Relaxed structures from a DFT study of As on Ge's site next to a vacancy of Ge in GeO2 (P42/mnm)

They can include metastable forms and reference structures, such as a clean host or a free molecule. Learned potentials proposed many of the starting structures, and made any amorphous part.

A periodic cell (AsGe46O96, charge -2, net moment 1 μB), relaxed in HSE06:
143
Lattice="0 8.8155 8.5845 8.8155 0 -8.5845 0 8.8155 -8.5845" pbc="T T T"
O 7.433 7.465 -14.301
O 7.968 9.665 -12.893
O 7.472 7.456 -11.457
O 5.762 10.169 -11.454
O 7.462 11.867 -11.454
Ge 4.412 8.82 -11.433
Ge 8.809 13.217 -11.441
O 7.979 5.274 -10.026
Ge 6.619 6.617 -10.017
O 5.305 7.983 -10.037
O 3.579 9.712 -10.035
O 7.966 9.663 -10.028
Ge 6.614 11.019 -10.009
O 5.259 12.373 -10.027
O 7.909 14.044 -10.038
O 3.082 7.487 -8.708
O 7.477 3.075 -8.602
O 5.778 5.763 -8.593
O 7.481 7.465 -8.586
Ge 4.351 8.758 -8.596
O 5.748 10.155 -8.598
O 7.468 11.866 -8.581
Ge 4.379 4.432 -8.527
Ge 0.015 8.805 -8.532
O 7.907 0.916 -7.151
Ge 6.611 2.209 -7.152
O 5.315 3.509 -7.151
O 7.968 5.27 -7.153
Ge 6.593 6.624 -7.155
O 0.789 8.032 -7.152
O 5.273 7.972 -7.167
O 3.563 9.679 -7.166
O 7.961 9.662 -7.156
Ge 2.217 11.001 -7.155
Ge 6.585 10.992 -7.17
O 5.258 12.37 -7.155
O 7.945 14.052 -7.162
Ge 6.627 15.42 -7.155
O 3.589 5.188 -7.13
Ge 4.402 4.426 -5.755
Ge 0.026 8.807 -5.763
O 5.746 1.345 -5.704
O 3.056 3.019 -5.709
O 7.473 3.071 -5.704
O 5.787 5.768 -5.71
O 7.479 7.471 -5.724
Ge 4.349 8.755 -5.72
Ge 8.812 8.811 -5.722
O 1.36 10.201 -5.709
O 5.749 10.157 -5.724
O 3.065 11.889 -5.724
O 7.448 11.851 -5.728
Ge 4.405 13.221 -5.72
Ge 8.774 13.156 -5.74
O 5.752 14.561 -5.722
O 1.192 5.784 -5.606
O 3.111 7.509 -5.641
Ge 6.613 2.203 -4.296
O 5.259 3.56 -4.304
O 3.542 5.247 -4.301
O 7.979 5.278 -4.283
Ge 6.615 6.628 -4.288
Ge 2.292 6.69 -4.349
O 0.847 7.958 -4.298
O 5.319 8.002 -4.263
O 3.591 9.724 -4.264
O 7.962 9.666 -4.283
Ge 2.221 11.025 -4.289
Ge 6.595 11.002 -4.291
O 0.869 12.39 -4.282
O 5.258 12.369 -4.284
O 3.556 14.081 -4.28
O 7.97 14.077 -4.307
Ge 2.204 15.428 -4.262
Ge 6.604 15.431 -4.297
O 5.242 16.763 -4.282
O 3.049 3.061 -2.87
Ge 0.035 4.43 -2.87
Ge 4.402 4.409 -2.88
O 1.374 5.775 -2.88
O 5.746 5.769 -2.868
Ge 0.003 8.812 -2.883
Ge 4.415 8.825 -2.858
O 1.36 10.159 -2.867
O 7.465 11.884 -2.865
O 5.764 14.568 -2.863
O 3.078 7.482 -2.837
O 7.48 7.458 -2.849
O 5.767 10.178 -2.84
O 3.051 11.889 -2.849
Ge 4.407 13.225 -2.845
O 1.366 14.592 -2.813
O 3.039 16.263 -2.816
Ge 2.214 2.21 -1.431
O 0.867 3.568 -1.438
O 3.555 5.261 -1.436
Ge 2.205 6.611 -1.443
Ge 6.603 6.606 -1.43
O 0.856 7.963 -1.437
O 5.265 7.965 -1.426
O 3.554 9.671 -1.425
O 7.979 9.658 -1.414
Ge 2.196 11.012 -1.429
Ge 6.621 11.038 -1.425
O 0.822 12.322 -1.45
O 5.244 12.393 -1.41
O 3.538 14.096 -1.423
O 0.869 16.765 -1.424
As 2.198 15.429 -1.292
O 1.316 14.546 -0.123
O 1.354 1.382 -0.013
O 3.062 3.074 0.001
Ge 0.003 4.412 0
Ge 4.408 4.407 -0.005
O 1.355 5.761 0.001
O 5.742 5.756 0.003
O 3.059 7.465 0.002
O 7.444 7.454 -0.009
Ge 0 8.813 -0.006
Ge 4.415 8.82 0.001
O 1.345 10.156 0.006
O 5.755 10.169 -0.017
O 3.048 11.851 -0.007
Ge 0.042 13.274 -0.023
O 0.861 3.562 1.432
O 3.553 5.267 1.434
Ge 2.208 6.614 1.437
O 0.859 7.958 1.432
O 5.257 7.958 1.434
O 3.551 9.662 1.434
Ge 2.207 11.027 1.432
O 0.864 12.381 1.43
Ge 0 4.409 2.864
O 1.355 5.763 2.876
O 3.057 7.464 2.876
Ge 4.411 8.817 2.866
O 1.338 10.155 2.858
O 0.856 7.962 4.303
O 3.539 9.647 4.303
Ge 2.199 11.006 4.292
O 0.831 12.331 4.292
Ge 0.002 8.814 5.739
O 1.352 10.159 5.729

A periodic cell (AsGe46O96, charge -3), relaxed in HSE06:
143
Lattice="0 8.8155 8.5845 8.8155 0 -8.5845 0 8.8155 -8.5845" pbc="T T T"
O 7.427 7.459 -14.295
O 7.957 9.674 -12.89
O 7.464 7.459 -11.45
Ge 4.412 8.821 -11.434
O 5.761 10.17 -11.449
O 7.461 11.87 -11.449
Ge 8.809 13.218 -11.434
O 7.965 5.267 -10.014
Ge 6.618 6.619 -10.013
O 5.308 7.992 -10.032
O 3.583 9.717 -10.032
O 7.964 9.667 -10.026
Ge 6.611 11.02 -10.001
O 5.258 12.373 -10.026
O 7.914 14.048 -10.032
O 3.086 7.495 -8.711
O 7.471 3.065 -8.602
O 5.784 5.764 -8.594
O 7.482 7.468 -8.583
Ge 4.359 8.768 -8.592
O 5.756 10.165 -8.584
O 7.466 11.875 -8.584
Ge 4.392 4.423 -8.529
Ge 0.014 8.801 -8.529
Ge 6.611 2.204 -7.152
O 3.62 5.195 -7.151
O 7.968 5.269 -7.152
Ge 6.591 6.625 -7.153
O 0.786 8.029 -7.151
O 5.278 7.976 -7.166
O 3.567 9.687 -7.166
O 7.967 9.663 -7.156
Ge 2.216 11 -7.153
O 5.254 12.376 -7.156
O 7.944 14.064 -7.166
Ge 6.631 15.414 -7.153
O 7.904 0.911 -7.147
O 5.317 3.498 -7.147
Ge 6.611 11.02 -7.149
Ge 4.384 4.431 -5.756
Ge 0.022 8.793 -5.756
O 5.746 1.34 -5.704
O 3.05 3.02 -5.71
O 7.475 3.069 -5.704
Ge 8.814 4.407 -5.719
O 5.795 5.765 -5.71
O 7.484 7.471 -5.724
Ge 4.347 8.756 -5.715
O 1.356 10.204 -5.71
O 5.754 10.163 -5.722
O 3.062 11.893 -5.724
O 7.467 11.876 -5.722
Ge 4.406 13.224 -5.721
O 5.738 14.568 -5.724
O 1.289 5.698 -5.637
O 3.117 7.526 -5.637
Ge 2.203 6.612 -4.461
Ge 6.611 2.204 -4.294
O 5.265 3.55 -4.306
O 3.571 5.244 -4.295
O 7.981 5.278 -4.281
Ge 6.613 6.63 -4.289
O 0.835 7.98 -4.295
O 5.326 8.003 -4.264
O 3.594 9.735 -4.264
O 7.968 9.663 -4.281
Ge 2.221 11.022 -4.289
Ge 6.611 11.02 -4.298
O 0.869 12.39 -4.281
O 5.253 12.377 -4.281
O 7.895 14.037 -4.264
O 3.549 14.082 -4.282
Ge 2.203 15.428 -4.265
Ge 6.609 15.41 -4.289
O 5.24 16.762 -4.281
O 3.05 3.058 -2.866
Ge 0.018 4.428 -2.866
Ge 4.405 4.41 -2.885
O 1.35 5.759 -2.873
O 5.757 5.765 -2.866
O 3.056 7.465 -2.873
Ge 0.001 8.814 -2.885
Ge 4.388 8.797 -2.866
O 1.356 10.166 -2.866
O 7.484 7.457 -2.848
O 5.762 10.171 -2.848
O 3.048 11.893 -2.848
O 7.46 11.869 -2.848
Ge 4.402 13.228 -2.844
O 1.367 14.591 -2.816
O 5.738 14.582 -2.848
O 3.039 16.264 -2.816
Ge 2.203 6.612 -1.478
Ge 2.21 2.212 -1.429
O 0.858 3.559 -1.43
O 3.556 5.259 -1.44
Ge 6.603 6.605 -1.429
O 0.85 7.965 -1.44
O 5.256 7.957 -1.43
O 3.548 9.666 -1.43
O 7.98 9.651 -1.41
Ge 2.196 11.013 -1.429
Ge 6.611 11.02 -1.43
O 0.823 12.323 -1.448
O 5.241 12.389 -1.41
O 3.537 14.094 -1.422
O 0.869 16.761 -1.422
As 2.203 15.428 -1.287
O 1.32 14.544 -0.127
O 1.355 1.378 -0.009
O 3.059 3.076 0.002
Ge 0 4.409 0
Ge 4.405 4.41 -0.007
O 1.353 5.762 -0.009
O 5.74 5.756 0.002
O 3.053 7.463 -0.009
O 7.437 7.46 -0.009
Ge 0.001 8.814 -0.007
Ge 4.406 8.815 0
O 1.347 10.149 0.002
O 5.75 10.159 -0.018
O 3.051 11.846 -0.009
Ge 0.047 13.271 -0.008
O 0.86 3.561 1.433
O 3.547 5.268 1.431
Ge 2.203 6.612 1.425
O 0.859 7.957 1.431
O 5.254 7.955 1.433
O 3.546 9.663 1.433
Ge 2.19 11.04 1.432
O 0.839 12.353 1.418
O 1.353 5.762 2.871
O 3.053 7.463 2.871
Ge 0 8.816 2.863
Ge 4.408 8.817 2.866
O 1.344 10.147 2.861
Ge 0.059 13.284 2.869
O 0.857 7.958 4.303
O 3.537 9.65 4.304
Ge 2.185 11.018 4.296
O 0.812 12.304 4.321
Ge 0.004 8.812 5.741
O 1.358 10.147 5.736

A periodic cell (AsGe46O96, charge -2, net moment 1 μB), relaxed in DD-r2SCAN (24.9% exact exchange):
143
Lattice="0 8.7384 8.5328 8.7384 0 -8.5328 0 8.7384 -8.5328" pbc="T T T"
O 7.371 7.401 -14.213
O 7.895 9.581 -12.813
O 7.408 7.392 -11.385
Ge 4.371 8.74 -11.361
O 5.708 10.076 -11.383
O 7.398 11.765 -11.383
Ge 8.732 13.102 -11.368
O 7.905 5.23 -9.963
Ge 6.559 6.558 -9.954
O 5.261 7.911 -9.974
O 3.544 9.629 -9.972
O 7.892 9.581 -9.965
O 5.215 12.261 -9.964
O 7.835 13.922 -9.974
Ge 6.555 10.922 -9.949
O 3.058 7.425 -8.657
O 7.412 3.049 -8.546
Ge 4.335 4.397 -8.472
O 5.722 5.709 -8.539
O 7.417 7.4 -8.532
Ge 0.017 8.723 -8.478
Ge 4.316 8.685 -8.54
Ge 8.737 8.735 -8.537
O 5.695 10.064 -8.544
O 7.405 11.764 -8.527
O 7.837 0.906 -7.105
Ge 6.552 2.189 -7.107
O 5.267 3.479 -7.105
O 3.547 5.146 -7.083
O 7.895 5.226 -7.107
Ge 6.534 6.564 -7.109
O 5.232 7.901 -7.122
O 0.787 7.955 -7.107
O 3.53 9.6 -7.121
O 7.886 9.579 -7.111
Ge 2.194 10.904 -7.109
Ge 6.526 10.896 -7.124
O 5.213 12.258 -7.11
O 7.87 13.931 -7.115
Ge 6.568 15.287 -7.11
O 5.692 1.329 -5.669
O 3.031 2.995 -5.672
O 7.409 3.045 -5.668
Ge 4.359 4.39 -5.719
Ge 8.738 4.37 -5.684
O 5.732 5.714 -5.673
O 7.416 7.406 -5.687
Ge 0.028 8.725 -5.727
Ge 4.318 8.686 -5.684
Ge 8.734 8.733 -5.685
O 1.344 10.108 -5.672
O 5.694 10.064 -5.687
O 7.382 11.747 -5.691
O 3.038 11.787 -5.687
Ge 8.693 13.041 -5.703
Ge 4.365 13.105 -5.683
O 5.697 14.432 -5.685
O 1.193 5.727 -5.582
O 3.092 7.45 -5.6
Ge 6.555 2.182 -4.269
O 5.214 3.526 -4.276
O 3.506 5.203 -4.272
O 7.906 5.233 -4.254
Ge 2.273 6.633 -4.323
Ge 6.556 6.569 -4.26
O 0.841 7.881 -4.27
O 7.888 9.583 -4.255
Ge 2.199 10.928 -4.26
Ge 6.536 10.905 -4.261
O 0.863 12.278 -4.254
O 5.214 12.258 -4.256
O 3.52 13.959 -4.251
O 7.894 13.953 -4.28
Ge 6.546 15.294 -4.269
O 5.198 16.613 -4.254
O 5.276 7.931 -4.234
O 3.557 9.643 -4.235
Ge 2.184 15.292 -4.233
O 3.023 3.036 -2.85
Ge 0.031 4.39 -2.851
Ge 4.363 4.369 -2.861
O 1.358 5.721 -2.863
Ge 0.002 8.733 -2.864
O 5.692 5.716 -2.849
O 3.053 7.419 -2.818
O 7.417 7.394 -2.829
Ge 4.376 8.748 -2.839
O 1.344 10.066 -2.848
O 5.713 10.087 -2.82
O 3.025 11.787 -2.829
O 7.402 11.782 -2.845
Ge 4.367 13.109 -2.824
O 5.709 14.438 -2.843
O 1.35 14.461 -2.793
O 3.013 16.123 -2.795
Ge 2.192 2.191 -1.42
O 0.86 3.534 -1.428
O 3.52 5.216 -1.426
Ge 6.544 6.547 -1.419
Ge 2.184 6.552 -1.434
O 0.849 7.89 -1.426
O 5.22 7.892 -1.415
O 3.519 9.589 -1.414
O 7.905 9.576 -1.402
Ge 2.176 10.915 -1.418
Ge 6.561 10.941 -1.413
O 0.816 12.21 -1.438
O 5.199 12.281 -1.398
O 3.501 13.975 -1.413
O 0.864 16.615 -1.414
As 2.177 15.293 -1.279
O 1.297 14.413 -0.124
O 1.338 1.366 -0.011
O 3.035 3.05 0.003
Ge 0.002 4.373 0.002
Ge 4.368 4.368 -0.003
O 1.339 5.708 0.003
O 5.688 5.703 0.005
O 3.033 7.401 0.003
O 7.381 7.391 -0.007
Ge 4.374 8.742 0.004
O 1.329 10.063 0.009
O 5.7 10.077 -0.012
O 3.023 11.749 -0.005
Ge 0.035 13.151 -0.018
O 0.855 3.528 1.426
O 3.518 5.223 1.428
Ge 2.187 6.555 1.43
O 0.852 7.886 1.426
O 5.212 7.885 1.428
O 3.516 9.579 1.428
Ge 2.187 10.93 1.426
O 0.855 12.268 1.425
O 1.323 10.062 2.843
O 1.339 5.709 2.861
O 3.031 7.4 2.861
Ge 4.371 8.738 2.851
O 0.85 7.889 4.28
O 3.505 9.564 4.28
Ge 2.179 10.91 4.269
O 0.826 12.222 4.266
Ge 0 8.737 5.707
O 1.336 10.068 5.696

A periodic cell (AsGe46O96, charge -3), relaxed in DD-r2SCAN (24.9% exact exchange):
143
Lattice="0 8.7384 8.5328 8.7384 0 -8.5328 0 8.7384 -8.5328" pbc="T T T"
O 7.366 7.397 -14.206
O 7.886 9.59 -12.811
O 7.402 7.396 -11.379
Ge 4.373 8.743 -11.362
O 5.708 10.078 -11.379
O 7.399 11.768 -11.379
Ge 8.734 13.104 -11.362
O 7.893 5.223 -9.952
Ge 6.561 6.561 -9.951
O 5.265 7.92 -9.969
O 3.55 9.635 -9.969
O 7.892 9.585 -9.964
O 5.215 12.262 -9.964
O 7.842 13.927 -9.969
Ge 6.553 10.923 -9.941
O 3.065 7.434 -8.66
O 7.409 3.04 -8.546
Ge 4.35 4.388 -8.475
O 5.731 5.711 -8.54
O 7.42 7.404 -8.529
Ge 0.018 8.72 -8.475
Ge 4.326 8.696 -8.536
O 5.704 10.073 -8.531
O 7.403 11.773 -8.531
O 7.837 0.901 -7.102
Ge 6.553 2.185 -7.106
O 5.27 3.468 -7.102
O 3.583 5.156 -7.106
O 7.896 5.225 -7.106
Ge 6.534 6.565 -7.107
O 5.238 7.905 -7.121
O 0.786 7.952 -7.106
O 3.535 9.607 -7.121
O 7.895 9.581 -7.11
Ge 2.195 10.903 -7.107
Ge 6.553 10.923 -7.105
O 5.212 12.265 -7.11
O 7.869 13.941 -7.121
Ge 6.573 15.281 -7.107
O 5.694 1.325 -5.669
O 3.027 2.997 -5.673
O 7.413 3.044 -5.669
Ge 4.341 4.397 -5.72
O 5.741 5.711 -5.673
O 7.422 7.407 -5.687
Ge 0.027 8.711 -5.72
Ge 4.316 8.686 -5.68
O 1.342 10.111 -5.673
O 5.702 10.072 -5.686
O 3.037 11.792 -5.687
O 7.404 11.774 -5.686
Ge 4.368 13.108 -5.684
O 5.685 14.439 -5.687
O 1.273 5.643 -5.597
O 3.095 7.465 -5.597
Ge 2.184 6.554 -4.434
Ge 6.553 2.185 -4.267
O 5.221 3.518 -4.278
O 3.536 5.202 -4.265
O 7.909 5.234 -4.252
Ge 6.556 6.57 -4.261
O 0.832 7.906 -4.265
O 7.896 9.581 -4.253
Ge 2.2 10.926 -4.261
Ge 6.553 10.923 -4.268
O 0.864 12.279 -4.252
O 5.211 12.265 -4.253
O 3.516 13.961 -4.253
Ge 6.551 15.276 -4.261
O 5.197 16.612 -4.252
O 5.284 7.931 -4.236
O 3.561 9.654 -4.236
O 7.823 13.915 -4.236
Ge 2.184 15.292 -4.236
Ge 4.367 4.371 -2.866
O 1.336 5.706 -2.854
O 3.033 7.402 -2.854
Ge 0.002 8.737 -2.866
O 3.026 3.033 -2.846
Ge 0.017 4.387 -2.848
O 5.705 5.712 -2.846
O 7.422 7.394 -2.829
Ge 4.351 8.721 -2.848
O 1.342 10.074 -2.846
O 5.709 10.079 -2.827
O 3.024 11.791 -2.829
O 7.398 11.767 -2.828
Ge 4.365 13.111 -2.824
O 1.353 14.461 -2.795
O 5.685 14.452 -2.829
O 3.015 16.124 -2.795
Ge 2.184 6.554 -1.469
Ge 2.191 2.192 -1.418
O 0.853 3.524 -1.419
O 3.523 5.215 -1.429
Ge 6.546 6.547 -1.418
O 0.845 7.893 -1.429
O 5.214 7.885 -1.419
O 3.515 9.584 -1.419
O 7.908 9.568 -1.399
Ge 2.177 10.916 -1.418
Ge 6.553 10.923 -1.418
O 0.819 12.212 -1.436
O 5.199 12.278 -1.399
O 3.502 13.974 -1.412
O 0.866 16.611 -1.412
As 2.184 15.292 -1.274
O 1.304 14.412 -0.128
O 1.341 1.362 -0.008
O 3.034 3.051 0.004
Ge 0.001 4.371 0.001
Ge 4.367 4.371 -0.005
O 1.339 5.708 -0.007
O 5.687 5.704 0.004
O 3.03 7.4 -0.007
O 7.376 7.397 -0.008
Ge 0.001 8.737 -0.005
Ge 4.367 8.737 0.001
O 1.334 10.057 0.004
O 5.698 10.068 -0.013
O 3.027 11.746 -0.008
Ge 0.042 13.151 -0.003
O 0.855 3.528 1.426
O 3.515 5.224 1.424
Ge 2.184 6.554 1.418
O 0.854 7.884 1.424
O 5.21 7.883 1.426
O 3.513 9.58 1.426
Ge 2.173 10.943 1.425
O 0.833 12.239 1.412
Ge 0 8.738 2.848
O 1.331 10.055 2.846
Ge -0.001 4.369 2.851
O 1.339 5.708 2.856
O 3.03 7.399 2.856
Ge 4.369 8.739 2.851
Ge 0.052 13.16 2.853
O 0.853 7.886 4.28
O 3.504 9.567 4.28
Ge 2.168 10.921 4.272
O 0.807 12.192 4.297
Ge 0.003 8.735 5.709
O 1.344 10.055 5.704

A periodic cell (AsGe46O96, charge -3), relaxed in r2SCAN:
143
Lattice="0 8.8232 8.6103 8.8232 0 -8.6103 0 8.8232 -8.6103" pbc="T T T"
O 7.436 7.466 -14.335
O 7.963 9.682 -12.927
O 7.472 7.467 -11.482
Ge 4.415 8.828 -11.466
O 5.764 10.177 -11.48
O 7.469 11.881 -11.48
Ge 8.818 13.231 -11.466
O 5.313 7.997 -10.059
O 3.584 9.725 -10.059
O 7.969 9.677 -10.054
O 5.264 12.382 -10.054
O 7.921 14.062 -10.059
O 7.971 5.273 -10.042
Ge 6.624 6.624 -10.04
Ge 6.617 11.029 -10.029
O 3.088 7.5 -8.715
O 7.479 3.069 -8.625
O 5.788 5.768 -8.616
O 7.49 7.475 -8.606
Ge 4.366 8.778 -8.614
O 5.76 10.172 -8.607
O 7.474 11.886 -8.607
Ge 4.395 4.428 -8.55
Ge 0.015 8.808 -8.55
O 7.912 0.911 -7.166
Ge 6.617 2.206 -7.17
O 5.321 3.502 -7.166
O 3.616 5.207 -7.17
O 7.973 5.274 -7.171
Ge 6.597 6.63 -7.171
O 0.794 8.029 -7.17
O 5.285 7.983 -7.184
O 3.57 9.698 -7.184
O 7.973 9.673 -7.175
Ge 2.218 11.01 -7.171
Ge 6.617 11.029 -7.168
O 5.26 12.386 -7.175
O 7.948 14.076 -7.184
Ge 6.636 15.428 -7.171
Ge 4.385 4.438 -5.772
Ge 0.025 8.798 -5.772
O 5.75 1.34 -5.719
O 3.054 3.026 -5.725
O 7.483 3.073 -5.719
Ge 8.822 4.411 -5.733
O 1.294 5.707 -5.664
O 5.797 5.769 -5.725
O 3.116 7.529 -5.664
O 7.491 7.478 -5.738
Ge 4.35 8.763 -5.73
O 1.356 10.21 -5.725
O 5.758 10.17 -5.737
O 3.066 11.904 -5.738
O 7.476 11.888 -5.737
Ge 4.41 13.236 -5.735
O 5.742 14.58 -5.738
Ge 2.205 6.618 -4.476
Ge 6.617 2.206 -4.304
O 5.27 3.553 -4.316
O 3.572 5.251 -4.306
O 7.986 5.283 -4.291
Ge 6.619 6.634 -4.299
O 0.838 7.984 -4.306
O 5.331 8.008 -4.274
O 3.595 9.744 -4.274
O 7.973 9.673 -4.291
Ge 2.222 11.031 -4.299
Ge 6.617 11.029 -4.309
O 0.87 12.398 -4.291
O 5.26 12.386 -4.291
O 3.551 14.095 -4.291
O 7.902 14.051 -4.274
Ge 2.205 15.441 -4.272
Ge 6.615 15.424 -4.299
O 5.248 16.776 -4.291
O 3.054 3.062 -2.872
Ge 0.018 4.43 -2.872
Ge 4.409 4.414 -2.892
O 1.35 5.763 -2.881
O 5.761 5.769 -2.872
O 3.06 7.472 -2.881
O 7.491 7.465 -2.854
Ge 0.001 8.822 -2.892
Ge 4.392 8.805 -2.872
O 1.356 10.174 -2.872
O 5.765 10.178 -2.854
O 3.052 11.904 -2.854
O 7.468 11.881 -2.854
O 5.742 14.594 -2.854
Ge 4.408 13.238 -2.849
O 1.364 14.6 -2.823
O 3.046 16.282 -2.823
Ge 2.205 6.618 -1.482
Ge 2.212 2.213 -1.43
O 0.86 3.56 -1.432
O 3.558 5.264 -1.443
Ge 6.61 6.611 -1.43
O 0.852 7.971 -1.443
O 5.263 7.963 -1.432
O 3.55 9.675 -1.432
O 7.985 9.661 -1.411
Ge 2.198 11.022 -1.43
Ge 6.617 11.029 -1.431
O 0.826 12.333 -1.448
O 5.248 12.398 -1.411
O 3.541 14.105 -1.42
O 0.869 16.777 -1.42
As 2.205 15.441 -1.275
O 1.322 14.558 -0.105
O 1.355 1.377 -0.006
O 3.063 3.079 0.004
Ge 0.001 4.413 0.002
Ge 4.409 4.414 -0.005
O 1.353 5.765 -0.007
O 5.744 5.76 0.004
O 3.057 7.47 -0.006
O 7.445 7.467 -0.006
Ge 0.001 8.822 -0.005
Ge 4.41 8.822 0.002
O 1.348 10.156 0.004
O 5.754 10.167 -0.014
O 3.055 11.858 -0.006
Ge 0.044 13.28 -0.004
O 0.862 3.563 1.44
O 3.55 5.273 1.438
Ge 2.205 6.618 1.432
O 0.86 7.962 1.438
O 5.26 7.961 1.44
O 3.548 9.672 1.44
Ge 2.192 11.049 1.439
O 0.84 12.361 1.426
O 1.353 5.765 2.883
O 3.057 7.47 2.883
Ge 0 8.823 2.875
Ge 4.411 8.824 2.877
O 1.344 10.155 2.872
Ge 0.06 13.296 2.88
O 0.859 7.964 4.32
O 3.54 9.66 4.319
Ge 2.188 11.027 4.312
O 0.815 12.315 4.336
Ge 0.002 8.82 5.761
O 1.358 10.155 5.756

A periodic cell (AsGe46O96, charge -2, net moment 1 μB), relaxed in HSEsol:
143
Lattice="0 8.7437 8.5478 8.7437 0 -8.5478 0 8.7437 -8.5478" pbc="T T T"
O 7.373 7.407 -14.238
O 7.899 9.588 -12.837
O 7.412 7.397 -11.405
Ge 4.374 8.746 -11.381
O 5.712 10.083 -11.403
O 7.402 11.772 -11.403
Ge 8.737 13.11 -11.389
O 7.911 5.232 -9.981
Ge 6.564 6.561 -9.972
O 5.264 7.916 -9.992
O 3.548 9.635 -9.989
O 7.897 9.587 -9.982
Ge 6.558 10.929 -9.966
O 5.218 12.269 -9.981
O 7.839 13.93 -9.992
O 3.058 7.427 -8.665
O 7.416 3.051 -8.562
O 5.726 5.713 -8.554
Ge 4.319 8.69 -8.556
Ge 8.743 8.741 -8.551
O 5.698 10.07 -8.559
Ge 4.337 4.4 -8.487
O 7.421 7.404 -8.547
Ge 0.017 8.729 -8.492
O 7.409 11.771 -8.542
O 7.843 0.906 -7.118
Ge 6.556 2.191 -7.119
O 5.268 3.482 -7.118
O 3.547 5.153 -7.096
O 7.9 5.229 -7.12
Ge 6.538 6.568 -7.122
O 5.234 7.907 -7.134
O 0.79 7.957 -7.12
O 3.534 9.605 -7.133
O 7.892 9.584 -7.123
Ge 2.196 10.911 -7.122
Ge 6.53 10.902 -7.136
O 5.216 12.266 -7.122
O 7.875 13.937 -7.13
Ge 6.573 15.295 -7.123
O 5.695 1.331 -5.679
O 3.034 2.995 -5.682
O 7.412 3.047 -5.679
Ge 4.36 4.393 -5.729
O 5.736 5.717 -5.683
O 7.42 7.41 -5.697
Ge 0.029 8.73 -5.737
Ge 4.316 8.687 -5.694
Ge 8.74 8.738 -5.695
O 1.344 10.115 -5.682
O 5.698 10.07 -5.697
O 3.039 11.794 -5.697
O 7.387 11.755 -5.701
Ge 8.705 13.049 -5.715
Ge 4.369 13.113 -5.693
O 5.703 14.44 -5.695
O 1.174 5.739 -5.577
O 3.084 7.448 -5.618
Ge 6.558 2.184 -4.276
O 5.217 3.528 -4.284
O 3.508 5.204 -4.279
O 7.912 5.236 -4.262
Ge 2.269 6.633 -4.33
Ge 6.56 6.573 -4.268
O 0.841 7.891 -4.275
O 7.894 9.588 -4.263
Ge 2.2 10.935 -4.268
Ge 6.54 10.911 -4.27
O 0.864 12.287 -4.262
O 5.216 12.265 -4.264
O 3.524 13.968 -4.258
O 7.906 13.966 -4.288
Ge 6.55 15.306 -4.277
O 5.2 16.623 -4.261
O 5.277 7.935 -4.243
O 3.56 9.647 -4.244
Ge 2.185 15.302 -4.24
O 3.025 3.037 -2.855
Ge 0.033 4.391 -2.856
Ge 4.366 4.372 -2.866
O 1.359 5.725 -2.866
O 5.696 5.72 -2.854
Ge 0.001 8.741 -2.869
O 1.345 10.074 -2.853
O 7.405 11.79 -2.851
O 3.053 7.421 -2.825
O 7.421 7.399 -2.835
Ge 4.378 8.752 -2.844
O 5.717 10.093 -2.826
O 3.027 11.794 -2.834
Ge 4.371 13.116 -2.83
O 5.716 14.446 -2.849
O 1.352 14.47 -2.797
O 3.015 16.132 -2.799
Ge 2.194 2.192 -1.422
O 0.861 3.536 -1.429
O 3.523 5.219 -1.428
Ge 2.186 6.557 -1.436
Ge 6.547 6.551 -1.422
O 0.849 7.895 -1.429
O 5.222 7.897 -1.419
O 3.521 9.593 -1.418
O 7.911 9.582 -1.404
Ge 2.177 10.922 -1.421
Ge 6.565 10.948 -1.416
O 0.815 12.217 -1.441
O 5.203 12.289 -1.4
O 3.506 13.983 -1.416
O 0.863 16.626 -1.416
As 2.179 15.302 -1.283
O 1.301 14.424 -0.117
O 1.339 1.367 -0.01
O 3.037 3.051 0.003
Ge 0.002 4.376 0.002
Ge 4.371 4.371 -0.003
O 1.341 5.712 0.003
O 5.692 5.707 0.005
O 3.035 7.405 0.003
O 7.385 7.396 -0.007
Ge 4.377 8.747 0.003
O 1.331 10.07 0.009
O 5.704 10.083 -0.013
O 3.025 11.756 -0.006
Ge 0.036 13.16 -0.02
O 0.855 3.531 1.428
O 3.522 5.226 1.43
Ge 2.189 6.559 1.433
O 0.853 7.891 1.428
O 5.215 7.89 1.43
O 3.519 9.584 1.43
Ge 2.189 10.936 1.428
O 0.857 12.275 1.425
O 1.325 10.069 2.848
Ge -0.001 4.373 2.854
O 1.341 5.713 2.866
O 3.033 7.405 2.866
Ge 4.373 8.743 2.856
O 0.85 7.894 4.287
O 3.507 9.568 4.287
Ge 2.18 10.916 4.276
O 0.825 12.226 4.275
Ge 0 8.742 5.718
O 1.338 10.073 5.707
